Relaxed surfaces of MgSnAl3N5 (I-4)

Miller indices refer to the conventional cell with roughly a = 10.2 Å, c = 9.1 Å. A slab's termination, or an adsorbate's site, needn't be the most stable one. Unless it was free, the lattice is the bulk crystal's, which may come from another functional.

A (310) slab (48 Al, 16 Mg, 80 N and 16 Sn atoms), relaxed in r2SCAN with the first 80 atoms held:
160
Lattice="9.0983 0 0 -4.5492 16.0322 0 0 0 25.8444" pbc="T T F"
N 2.304 1.464 10.389
Sn 1.144 6.395 10.436
N 2.246 8.133 10.366
N 6.604 1.572 10.531
Mg 1.159 3.208 10.453
Al 5.65 3.199 10.501
N 2.495 4.835 10.536
N -2.054 7.991 10.475
Al 1.101 9.627 10.509
N 2.054 11.253 10.48
Al -3.381 12.876 10.497
Al 1.116 12.885 10.506
N -2.275 14.429 10.505
N 2.275 14.429 10.505
Al -3.381 15.982 10.514
Al 1.116 15.973 10.504
N 6.795 4.693 10.644
Sn 5.693 6.431 10.575
Mg 5.708 9.618 10.558
N -2.246 11.361 10.622
N 4.533 12.924 11.946
Al 3.433 14.43 12.049
N 0.016 15.869 12.011
Sn 3.405 1.534 12.126
Sn 7.954 1.673 12.091
N 4.587 3.257 12.124
Al -1.101 8.02 12.101
Mg 3.39 8.069 12.11
N 0 9.619 12.109
N 4.549 9.619 12.109
Al -1.101 11.219 12.116
Mg 3.39 11.17 12.107
N -0.038 12.841 12.058
Al -1.168 14.421 12.058
N -4.512 15.981 12.093
N 0.016 3.369 12.206
Al -1.168 4.818 12.159
Al 3.433 4.809 12.168
N -0.038 6.398 12.16
N 4.533 6.315 12.271
N 6.853 7.877 13.595
Sn -3.405 12.808 13.642
N -2.304 14.546 13.573
Al 1.101 0.007 13.716
N 2.054 1.634 13.686
Al 1.116 3.266 13.713
Al 5.717 3.257 13.703
N 2.275 4.81 13.712
N 6.824 4.81 13.712
Al 1.116 6.354 13.711
Al 5.717 6.363 13.72
N 2.054 7.985 13.737
Al 1.101 9.612 13.708
Mg 5.708 9.621 13.659
N -2.054 11.248 13.743
N 2.495 14.404 13.681
Mg 5.708 -0.001 13.765
N 6.853 1.742 13.828
Sn 1.144 12.844 13.781
N 2.246 11.106 13.851
N 4.533 3.304 15.152
N 0.016 6.25 15.217
N 0 0 15.315
N 4.549 0 15.315
Mg 3.39 1.55 15.314
Al 7.997 1.599 15.322
N -0.038 3.221 15.264
Al -1.168 4.801 15.265
Al 3.433 4.811 15.256
N 4.587 6.362 15.3
Sn -1.144 7.947 15.333
Sn 3.405 8.086 15.297
N 0.038 9.67 15.33
Al 3.448 14.433 15.308
Mg -1.159 14.482 15.316
N 4.565 9.782 15.413
Al -1.116 11.222 15.374
Al 3.381 11.231 15.365
N 4.512 12.811 15.366
N -0.016 12.728 15.478
N 6.636 1.812 7.122
N 2.061 11.125 7.197
Sn 5.803 0.066 7.327
N 2.525 1.588 7.253
N 6.489 4.889 7.253
N 2.232 8.017 7.337
N -2.475 11.21 7.343
Mg 1.233 12.891 7.276
N 2.415 14.48 7.333
Mg 1.361 3.274 7.353
N 2.39 4.944 7.396
N 6.724 8.03 7.434
N -2.229 14.302 7.417
Sn 1.345 0.044 7.496
Al 5.723 3.332 7.503
Al 1.433 6.419 7.49
Al 5.8 6.47 7.521
Al 1.325 9.527 7.494
Al 5.85 9.571 7.551
Al -3.236 12.821 7.572
Mg -1.142 4.749 8.701
N -0.002 6.485 8.699
Mg 7.936 1.662 8.816
N 0.035 3.177 8.803
Al -1.122 7.967 8.81
Al 3.373 8.033 8.815
N 4.498 9.546 8.769
Sn 3.307 11.205 8.81
Al 3.454 1.624 8.89
Al 3.443 4.828 8.86
N 4.475 6.48 8.878
N 0.01 9.529 8.869
Sn -1.091 11.265 8.895
N 4.556 12.9 8.892
Al 3.391 14.45 8.915
N 4.515 3.208 8.956
N 0.017 12.99 8.954
Al -1.127 14.456 8.967
N 4.53 15.926 9.024
N -0.057 16.022 8.977
N 6.831 4.937 16.83
N 2.296 14.273 16.811
N 6.984 1.602 16.929
Sn 5.716 3.212 16.863
N 2.403 4.81 16.866
Al 5.691 6.439 16.937
N 6.651 8.045 16.925
N -2.302 11.242 16.902
N 2.277 11.219 16.95
Al 1.18 12.777 16.95
Mg 1.171 16.002 16.901
N 2.263 8.145 17.039
Al 1.133 9.665 17.021
Al 5.686 9.656 16.967
Al -3.443 12.766 16.953
N -2.518 14.393 16.971
Al -3.485 15.997 16.953
N 2.189 1.481 17.083
Sn 1.09 3.244 17.061
Mg 1.112 6.439 17.061
Al 3.64 4.856 18.218
Al 3.616 11.095 18.239
Al -0.94 11.261 18.207
Al 3.556 1.613 18.31
Al 8.183 1.565 18.335
Al 3.651 8.025 18.263
N 4.481 6.422 18.363
N 4.534 9.575 18.444
N -0.031 9.788 18.4
N -0.009 12.806 18.438
Sn -1.021 14.511 18.365
N 4.391 3.221 18.467
N 4.568 12.615 18.463
N 4.493 16.028 18.463
Mg -1.109 4.829 18.611
N -0.115 6.461 18.615
Mg -1.071 8.138 18.569
Sn 3.446 14.305 18.567
N 4.507 0.143 18.712
N -0.121 3.113 18.682

A (100) slab (36 Al, 12 Mg, 60 N and 12 Sn atoms), relaxed in r2SCAN:
120
Lattice="9.0983 0 0 0 10.1397 0 0 0 30.3537" pbc="T T F"
N 5.531 9.027 7.052
Sn 5.646 2.652 7.215
Sn 7.947 7.721 7.446
N 6.973 3.864 8.05
N 4.933 9.158 8.082
N 9.047 9.296 8.214
Mg 5.905 5.463 8.663
Al 3.57 0.303 8.843
Al 0.758 5.96 8.764
Al 8.233 0.545 8.938
N 4.591 1.762 9.053
N 1.989 7.156 9.055
N 0.042 2.05 9.245
N 6.901 7.147 9.267
Al 8.004 3.463 9.522
Al 1.099 8.665 9.513
Mg 3.487 3.411 9.631
Al 5.904 8.589 9.751
N 4.491 5.021 9.916
N 6.864 0.021 10.137
N 2.298 10.096 10.118
N 9.043 5.048 10.154
Mg 3.371 6.556 10.39
Al 1.147 1.511 10.589
Al 5.737 1.489 10.554
Al 7.978 6.601 10.682
N 6.809 2.965 10.969
N 4.562 8.248 10.989
N 2.133 3.013 11.132
N 9.045 8.159 11.103
Mg 5.652 4.594 11.5
Al 1.142 4.553 11.606
Al 3.454 9.625 11.608
Al 7.977 9.652 11.651
N 0.061 0.904 12.024
N 4.601 0.963 12.084
N 2.298 5.929 12.187
N 6.997 6.08 12.189
Sn 7.951 2.48 12.599
Sn 5.687 7.609 12.618
Sn 3.433 2.595 12.672
Sn 1.173 7.581 12.681
N 2.509 9.099 13.122
N 6.798 9.278 13.078
N 0.059 4.099 13.164
N 4.579 4.194 13.265
Mg 1.173 0.485 13.715
Al 5.665 0.523 13.663
Al 7.991 5.548 13.706
Al 3.385 5.57 13.696
N 6.618 2.074 14.141
N 4.512 7.06 14.236
N 2.31 2.122 14.32
N 0.004 6.943 14.268
Al 1.172 3.601 14.68
Al 5.682 3.617 14.665
Al 3.455 8.624 14.672
Mg 7.962 8.655 14.704
N 0.009 0 15.177
N 4.557 0 15.177
N 2.286 5.07 15.177
N 6.839 5.07 15.177
Mg 7.962 1.484 15.649
Al 3.455 1.516 15.681
Al 1.172 6.539 15.674
Al 5.682 6.523 15.689
N 2.31 8.018 16.034
N 4.512 3.08 16.117
N 0.004 3.196 16.086
N 6.618 8.065 16.212
Al 7.991 4.592 16.648
Mg 1.173 9.654 16.638
Al 3.385 4.57 16.658
Al 5.665 9.616 16.69
N 4.579 5.946 17.089
N 2.509 1.041 17.232
N 0.059 6.04 17.19
N 6.798 0.861 17.275
Sn 5.687 2.53 17.736
Sn 1.173 2.559 17.673
Sn 3.433 7.545 17.681
Sn 7.951 7.66 17.754
N 6.997 4.06 18.165
N 2.298 4.211 18.167
N 0.061 9.236 18.33
N 4.601 9.176 18.269
Al 3.454 0.515 18.746
Al 7.977 0.487 18.703
Al 1.142 5.587 18.748
Mg 5.652 5.545 18.854
N 2.133 7.126 19.221
N 9.045 1.98 19.251
N 4.562 1.892 19.365
N 6.809 7.174 19.385
Al 7.978 3.538 19.672
Al 1.147 8.629 19.765
Al 5.737 8.651 19.799
Mg 3.371 3.584 19.963
N 2.298 0.043 20.235
N 9.043 5.091 20.2
N 6.864 10.119 20.217
N 4.491 5.118 20.438
Al 5.904 1.551 20.603
Mg 3.487 6.729 20.722
Al 1.099 1.475 20.841
Al 8.004 6.677 20.832
N 6.901 2.992 21.087
N 0.042 8.09 21.109
N 1.989 2.983 21.299
N 4.591 8.378 21.301
Al 8.233 9.594 21.416
Al 3.57 9.836 21.51
Al 0.758 4.18 21.589
Mg 5.905 4.677 21.691
N 9.047 0.844 22.14
N 4.933 0.982 22.272
N 6.973 6.276 22.304
Sn 7.947 2.419 22.908
Sn 5.646 7.487 23.139
N 5.531 1.113 23.302

A (310) slab (48 Al, 16 Mg, 80 N and 16 Sn atoms), relaxed in r2SCAN with the first 60 atoms held:
160
Lattice="9.0983 0 0 -4.5492 16.0322 0 0 0 27.1681" pbc="T T F"
N 4.533 12.924 11.946
Al 3.433 14.43 12.049
N 0.016 15.869 12.011
Sn 3.405 1.534 12.126
Sn 7.954 1.673 12.091
N 4.587 3.257 12.124
Al -1.101 8.02 12.101
Mg 3.39 8.069 12.11
N 0 9.619 12.109
N 4.549 9.619 12.109
Al -1.101 11.219 12.116
Mg 3.39 11.17 12.107
N -0.038 12.841 12.058
Al -1.168 14.421 12.058
N -4.512 15.981 12.093
N 0.016 3.369 12.206
Al -1.168 4.818 12.159
Al 3.433 4.809 12.168
N -0.038 6.398 12.16
N 4.533 6.315 12.271
N 6.853 7.877 13.595
Sn -3.405 12.808 13.642
N -2.304 14.546 13.573
Al 1.101 0.007 13.716
N 2.054 1.634 13.686
Al 1.116 3.266 13.713
Al 5.717 3.257 13.703
N 2.275 4.81 13.712
N 6.824 4.81 13.712
Al 1.116 6.354 13.711
Al 5.717 6.363 13.72
N 2.054 7.985 13.737
Al 1.101 9.612 13.708
Mg 5.708 9.621 13.659
N -2.054 11.248 13.743
N 2.495 14.404 13.681
Mg 5.708 -0.001 13.765
N 6.853 1.742 13.828
Sn 1.144 12.844 13.781
N 2.246 11.106 13.851
N 4.533 3.304 15.152
N 0.016 6.25 15.217
N 0 0 15.315
N 4.549 0 15.315
Mg 3.39 1.55 15.314
Al 7.997 1.599 15.322
N -0.038 3.221 15.264
Al -1.168 4.801 15.265
Al 3.433 4.811 15.256
N 4.587 6.362 15.3
Sn -1.144 7.947 15.333
Sn 3.405 8.086 15.297
N 0.038 9.67 15.33
Al 3.448 14.433 15.308
Mg -1.159 14.482 15.316
N 4.565 9.782 15.413
Al -1.116 11.222 15.374
Al 3.381 11.231 15.365
N 4.512 12.811 15.366
N -0.016 12.728 15.478
N 6.612 1.778 7.128
Sn 1.286 0.035 7.329
Sn 5.784 0.023 7.323
N 2.544 1.581 7.284
Mg 1.411 3.281 7.33
N 6.449 4.882 7.259
N 2.221 8.115 7.348
N -2.494 11.213 7.338
Mg 1.206 12.822 7.322
N 2.388 14.397 7.334
N 2.402 5.001 7.403
N -2.195 14.3 7.42
Al 5.709 3.305 7.517
Al 1.445 6.474 7.487
Al 5.779 6.469 7.535
N 6.71 8.033 7.459
Al 1.226 9.572 7.501
Al 5.844 9.579 7.566
Al -3.222 12.848 7.584
Mg -1.135 4.759 8.65
N 0.035 3.196 8.742
N 0.006 6.516 8.691
Mg 7.967 1.648 8.775
Al -1.131 7.977 8.828
Al 3.367 8.069 8.844
N 4.48 9.578 8.773
Sn 3.262 11.237 8.761
Al 3.442 1.6 8.902
Al 3.448 4.834 8.87
N 4.464 6.506 8.902
N -0.001 9.557 8.915
Sn -1.128 11.281 8.9
N 4.57 12.898 8.909
Al 3.409 14.452 8.91
N 4.508 3.21 8.98
N 0.023 12.97 8.964
Al -1.132 14.467 8.961
N 4.545 15.919 9.002
N -0.038 16.011 9.003
N 2.285 1.461 10.409
Mg 1.13 3.209 10.387
Sn 1.144 6.38 10.432
N 2.233 8.142 10.387
N 6.638 1.578 10.512
Al 5.664 3.204 10.512
N 2.484 4.829 10.55
N -2.051 7.999 10.493
Al 1.113 9.627 10.55
N 2.05 11.261 10.48
Al -3.386 12.878 10.524
Al 1.126 12.895 10.518
N -2.272 14.418 10.5
N 2.282 14.429 10.508
Al -3.39 15.984 10.493
Al 1.137 15.984 10.521
N 6.833 4.689 10.619
Sn 5.71 6.417 10.583
Mg 5.686 9.629 10.562
N -2.249 11.361 10.621
N 6.829 4.959 16.83
N 2.329 14.258 16.814
N 6.995 1.625 16.94
Sn 5.699 3.188 16.858
N 2.4 4.801 16.876
Mg 1.192 6.415 16.915
Al 5.655 6.428 16.912
N 6.648 8.011 16.932
N -2.296 11.214 16.896
Mg 1.2 15.965 16.903
Sn 1.101 3.203 17.042
Al 1.131 9.657 17.024
Al 5.673 9.667 16.958
N 2.271 11.183 16.962
Al -3.458 12.778 16.974
Al 1.21 12.792 16.951
N -2.498 14.386 16.962
Al -3.504 15.969 16.975
N 2.199 1.476 17.08
N 2.249 8.117 17.054
Al 3.64 11.123 18.25
Al -0.935 11.22 18.195
Al 3.563 1.584 18.31
Al 8.208 1.567 18.349
Al 3.624 4.851 18.252
Al 3.646 8.008 18.284
N 9.038 0.004 18.446
N 4.5 6.408 18.368
N 4.534 9.555 18.44
N -0.071 9.685 18.405
N 4.57 12.63 18.447
N -0.008 12.752 18.428
Sn -1.017 14.469 18.377
N 4.388 3.217 18.472
Mg -1.263 4.777 18.579
Mg -1.298 8.204 18.602
N 4.501 0.115 18.709
N -0.136 3.186 18.671
N 0.048 6.451 18.833
Sn 3.34 14.312 18.78
N 1 6.423 19.55

A (312) slab (48 Al, 16 Mg, 80 N and 16 Sn atoms), relaxed in r2SCAN with the first 53 atoms held:
160
Lattice="8.4912 0 0 1.2576 21.0168 0 0 0 24.8313" pbc="T T F"
N 4.852 0.621 10.529
N 7.862 1.721 10.495
N 6.054 6.976 10.495
N 3.66 9.133 10.515
N 4.246 12.23 10.495
N 7.216 13.284 10.504
N 2.437 17.484 10.495
N 0.51 7.887 10.647
N 1.362 11.105 10.584
N 1.957 14.273 10.607
N 7.745 16.301 10.596
N 5.452 18.69 10.592
N 8.503 19.731 10.618
Al 7.826 1.678 12.424
Mg 5.408 3.866 12.447
Mg 3.067 5.9 12.449
Al 6.063 6.996 12.436
Al 3.595 9.124 12.447
Al 1.263 11.149 12.449
Al 4.233 12.228 12.402
Al 7.303 13.295 12.443
Sn 4.812 15.355 12.407
Mg 2.403 17.442 12.43
Sn 3.096 20.583 12.442
Al 4.842 0.611 12.471
Mg 2.409 2.778 12.516
Sn 8.508 4.884 12.521
Al 0.604 8.035 12.521
Sn 6.621 10.181 12.471
Al 1.8 14.31 12.487
Al 7.871 16.401 12.475
Al 5.51 18.566 12.484
Al 8.452 19.599 12.485
N 6.06 1.941 12.973
N 4.334 7.487 13.009
N 4.675 10.527 13.045
N 8.01 11.628 12.968
N 5.508 13.506 12.985
N 8.94 17.851 13.037
N 3.617 4.167 13.116
N 7.289 8.321 13.149
N 1.808 9.422 13.116
N 2.434 12.565 13.052
N 8.491 14.676 13.116
N 6.098 16.833 13.136
N 6.683 19.93 13.116
N 9.653 20.985 13.125
N 3.137 0.957 13.227
N 0.433 2.984 13.217
N 6.632 5.373 13.212
N 1.192 6.414 13.239
N 3.799 18.805 13.205
N 2.948 15.588 13.267
Sn 3.041 15.727 6.599
Sn 8.234 0.085 6.725
Sn 6.772 5.058 6.814
Sn 4.851 10.52 6.895
Mg 1.811 9.48 7.304
Mg 7.869 11.612 7.258
Al 8.425 14.772 7.283
Al 6.133 16.718 7.27
Mg 7.234 8.351 7.383
Al 3.628 4.153 7.543
Al 9.138 17.843 7.479
N 1.866 19.177 7.533
Al 2.974 0.995 7.603
Al 0.662 3.084 7.588
Al 1.174 6.229 7.568
Al 4.224 7.241 7.581
Al 2.466 12.647 7.597
Al 5.474 13.716 7.585
N 1.123 16.116 7.645
N 4.387 17.204 7.579
Al 3.641 18.851 7.551
Al 6.668 19.918 7.62
N 4.035 2.427 7.736
N 1.835 4.523 7.711
N 2.43 7.551 7.691
N 8.451 9.817 7.661
N 9.189 13.115 7.722
N 7.292 18.152 7.71
N 4.803 5.53 7.848
N 1.209 1.362 7.863
N 7.468 3.454 7.915
N 6.017 12.031 7.946
N 3.673 13.983 7.893
N 4.851 20.266 7.855
N 6.621 0.092 8.05
N 7.952 6.566 7.965
N 5.298 8.625 7.957
N 3.017 10.961 7.968
N 6.693 15.062 7.989
Sn 4.265 2.449 9.85
Al 7.32 3.432 9.768
Mg 8.46 9.762 9.757
Mg 4.221 17.118 9.825
Al 6.688 0.345 9.883
Al 1.119 1.377 9.862
Al 1.79 4.505 9.915
Al 4.94 5.578 9.853
Al 7.832 6.583 9.881
Sn 2.381 7.661 9.939
Al 5.441 8.725 9.873
Al 3.094 10.865 9.899
Al 5.994 11.879 9.855
Sn 9.133 12.894 9.921
Al 3.659 13.95 9.909
Al 6.65 14.998 9.92
Mg 1.267 16.067 9.881
Mg 1.853 19.25 9.866
Sn 7.343 18.192 10.021
Al 4.884 20.318 9.958
N 2.273 2.796 10.342
N 5.588 3.918 10.312
N 3.102 5.775 10.29
N 6.526 10.153 10.347
N 4.883 15.251 10.314
N 3.153 20.786 10.312
N 8.503 4.862 10.358
Al 0.54 3.072 15.146
Al 7.318 8.262 15.084
Mg 7.974 11.547 15.114
Al 8.534 14.79 15.09
Al 6.026 16.844 15.146
Al 6.651 19.931 15.092
Al 1.267 20.979 15.148
Al 2.95 0.962 15.161
Sn 6.041 2.005 15.161
Al 6.698 5.217 15.173
Al 1.178 6.292 15.171
Sn 4.254 7.383 15.204
Al 1.664 9.368 15.201
Mg 4.723 10.481 15.188
Al 3.07 15.76 15.21
Sn 9.075 17.885 15.226
Al 3.685 18.858 15.17
Mg 3.572 4.127 15.317
Sn 2.424 12.628 15.269
N 1.629 4.531 15.428
Mg 5.633 13.551 15.38
N 6.786 15.206 15.416
N 6.71 0.136 15.531
N 1.167 1.361 15.461
N 7.884 6.578 15.497
N 4.247 17.139 15.489
N 1.95 19.327 15.538
N 4.856 20.268 15.457
N 7.294 3.523 15.585
N 4.943 5.541 15.588
N 2.306 7.681 15.603
N 2.817 10.71 15.642
N 9.017 13.126 15.605
N 1.289 16.044 15.575
N 7.128 18.239 15.604
N 4.125 2.259 15.671
N 8.393 9.62 15.714
N 3.729 14.096 15.651
N 5.657 8.736 15.793
N 6.146 11.666 15.99
Mg 6.781 10.015 16.936

A (101) slab (24 Al, 8 Mg, 40 N and 8 Sn atoms), relaxed in r2SCAN with the first 31 atoms held:
80
Lattice="8.4912 0 0 -2.4372 8.134 0 0 0 27.8826" pbc="T T F"
Al 0.621 6.497 11.543
N -0.462 1.626 11.585
N -1.18 7.198 11.735
Al 2.483 3.85 11.848
N 0.778 4.67 11.989
Al 4.299 1.294 12.24
N 2.493 1.975 12.355
Sn 3.632 6.687 12.573
N 1.768 7.578 12.577
Al 5.466 4.078 12.891
N 3.7 4.676 13.005
Al 7.29 1.502 13.312
N 5.503 2.224 13.428
Al -1.8 7.021 13.566
N 4.918 7.77 13.815
Mg 0.05 4.448 13.932
N 6.565 5.179 13.951
Sn 1.825 1.796 14.327
N -0.122 2.439 14.514
Mg 1.223 7.244 14.585
N -0.731 7.935 14.824
Mg 3.049 4.66 15.001
N 1.258 5.384 15.121
Al 4.958 2.022 15.268
N 3.213 2.647 15.598
N 5.057 0.208 15.703
Al 4.33 7.584 15.657
Sn 6.149 4.993 15.966
Al -0.563 2.253 16.323
N 4.272 5.786 16.261
N 6.129 2.968 16.483
Sn 5.305 5.305 7.348
Mg 3.527 7.912 7.254
N 3.405 6.009 7.7
Mg 7.178 2.755 7.863
N 7.329 0.851 8.105
N 5.365 3.452 8.133
Mg 0.604 0.114 8.307
Al 0.011 5.644 8.844
N -1.668 6.29 8.785
Sn 3.79 0.537 8.949
N 0.191 3.816 8.879
Al 1.835 3.054 9.167
N 1.832 1.263 9.472
Al 3.054 5.878 9.494
N 1.267 6.6 9.753
Al 4.844 3.335 9.869
Mg 6.732 0.68 10.104
N 3.066 4.043 10.061
N 4.871 1.561 10.47
Al 6.098 6.202 10.551
N 4.32 6.791 10.607
Sn -0.575 3.552 10.921
N 6.023 4.34 11.07
Al 1.291 0.928 11.284
Al -1.219 7.851 16.678
N 7.941 0.418 16.789
Mg 0.731 5.17 17.014
N -1.143 6.065 17.22
Al 2.498 2.547 17.331
N 0.713 3.133 17.423
Sn 1.944 8.107 17.672
N 2.448 0.69 17.779
Al 3.776 5.473 18.064
N 2.063 6.171 18.341
Al 5.551 2.893 18.365
N 3.759 3.58 18.424
Al 7.409 0.186 18.688
N 5.728 1.077 18.717
N 5.051 6.478 18.946
Al 6.76 5.768 19.094
N 6.703 3.936 19.343
Sn 0.006 3.032 19.492
Al 1.927 0.387 19.685
N 0.183 1.04 19.732
Al 1.137 5.836 19.891
N -0.408 6.71 19.979
Al 2.972 3.223 20.066
N 1.474 4.151 20.45
N 3.174 1.497 20.521
